Relaxed point defects in FeGa2S4 (I-4)

Each is one defect in a periodic cell, named by the atoms that it adds and removes. Nearby atoms may have rearranged, and its site needn't be the most stable one. Unless it was free, the lattice is the bulk crystal's, which may come from another functional.

One Ga vacancy (Fe10Ga19S40, net moment 1 μB), relaxed in r2SCAN:
69
Lattice="0 0 -10.2088 -10.7775 0 0 13.4719 13.4719 15.3132" pbc="T T T"
Fe -5.389 0.002 -10.202
S -4.031 1.331 -6.422
S 1.418 1.42 -6.356
Ga -5.39 0.002 -5.142
Fe -8.092 2.665 -5.097
Fe -2.664 2.659 -5.033
S -1.337 1.347 -3.866
S -6.708 1.321 -3.785
S -4.073 4.055 -3.781
S 1.344 4.061 -3.799
Ga -2.65 0.106 -2.596
Ga -2.69 5.385 -2.535
Ga 2.717 5.403 -2.542
S -9.409 1.362 -1.351
S -4.032 1.385 -1.274
S -6.735 4.009 -1.32
S -1.352 4.03 -1.292
S 1.373 6.781 -1.313
S 6.746 6.779 -1.312
Fe 0 0.003 -0.026
Ga -8.093 2.674 -0.022
Ga -2.667 2.68 0.028
Fe -5.386 5.39 0.003
Fe 0.013 5.403 -0.006
Ga -2.694 8.082 0.013
Ga 2.728 8.101 -0.013
S -6.77 1.352 1.307
S -1.309 1.373 1.329
S -4.021 4.032 1.315
S 1.398 4.059 1.275
S -1.388 6.736 1.316
S 4.019 6.755 1.315
S 1.351 9.416 1.305
S 6.77 9.422 1.324
Ga -5.39 2.677 2.537
Ga 0.088 2.699 2.586
Ga -0.023 8.073 2.562
Ga 5.386 8.093 2.569
S -1.347 4.045 3.79
S -6.726 4.05 3.811
S -4.051 6.699 3.794
S 1.322 6.697 3.792
S 4.047 9.445 3.814
S 9.429 9.466 3.785
S 6.726 12.09 3.83
S 12.104 12.115 3.753
Ga -0.032 5.376 5.092
Ga 5.389 5.395 5.115
Fe 2.682 8.073 5.099
Fe 8.08 8.088 5.108
Ga 5.361 10.797 5.133
Ga 10.786 10.802 5.082
S -1.322 6.723 6.421
S 4.084 6.74 6.421
S 1.295 9.418 6.38
S 6.714 9.445 6.421
S 4.003 12.104 6.433
S 9.464 12.125 6.411
Ga 8.085 10.8 7.642
Ga 2.608 10.777 7.69
S 4.042 9.434 8.895
S 9.421 9.427 8.916
S 6.726 12.145 8.891
S 12.054 12.057 8.957
Fe 10.787 10.812 10.215
Fe 5.36 10.818 10.282
S 4.028 12.131 11.445
S 9.402 12.155 11.528
Ga 5.343 13.369 12.717
